Relaxed surfaces of Sc2SiSe (I41/amd)

Miller indices refer to the conventional cell with roughly a = 5.5 Å, c = 10.9 Å. A slab's termination, or an adsorbate's site, needn't be the most stable one. Unless it was free, the lattice is the bulk crystal's, which may come from another functional.

A (100) slab (16 Sc, 8 Se and 8 Si atoms), relaxed in r2SCAN+rVV10:
32
Lattice="5.4501 0 0 0 10.9538 0 0 0 23.0752" pbc="T T F"
Se 0 5.503 7.295
Se 2.725 8.189 7.295
Si 0 0.017 7.369
Si 2.725 2.721 7.369
Sc 2.725 0.017 7.537
Sc 0 2.721 7.537
Sc 2.725 5.393 7.616
Sc 0 8.299 7.616
Sc 2.725 2.79 10.127
Sc 0 5.531 10.13
Sc 2.725 8.162 10.13
Sc 0 10.903 10.127
Se 0 2.743 10.208
Si 2.725 5.48 10.223
Si 0 8.212 10.223
Se 2.725 10.949 10.208
Si 0 0.003 12.852
Sc 2.725 0.054 12.946
Sc 0 2.685 12.946
Si 2.725 2.735 12.852
Sc 2.725 5.426 12.948
Se 0 5.472 12.867
Se 2.725 8.22 12.867
Sc 0 8.267 12.948
Sc 2.725 2.823 15.459
Sc 0 5.494 15.538
Sc 2.725 8.198 15.538
Sc 0 10.87 15.459
Si 2.725 5.494 15.706
Si 0 8.198 15.706
Se 2.725 0.026 15.78
Se 0 2.712 15.78

A (001) slab (12 Sc, 6 Se and 6 Si atoms), relaxed in r2SCAN+rVV10:
24
Lattice="5.4501 0 0 0 5.4501 0 0 0 28.6931" pbc="T T F"
Se 0 0 7.385
Si 2.725 2.725 7.407
Sc 2.725 0 7.629
Sc 0 2.725 7.582
Sc 2.725 2.725 10.157
Sc 0 0 10.268
Si 2.725 0 10.261
Se 0 2.725 10.252
Sc 2.725 0 12.935
Si 0 0 12.957
Se 2.725 2.725 12.965
Sc 0 2.725 13.053
Sc 0 0 15.64
Se 2.725 0 15.729
Si 0 2.725 15.736
Sc 2.725 2.725 15.758
Se 0 0 18.441
Sc 0 2.725 18.425
Si 2.725 2.725 18.432
Sc 2.725 0 18.536
Sc 0 0 21.111
Sc 2.725 2.725 21.064
Si 2.725 0 21.286
Se 0 2.725 21.308
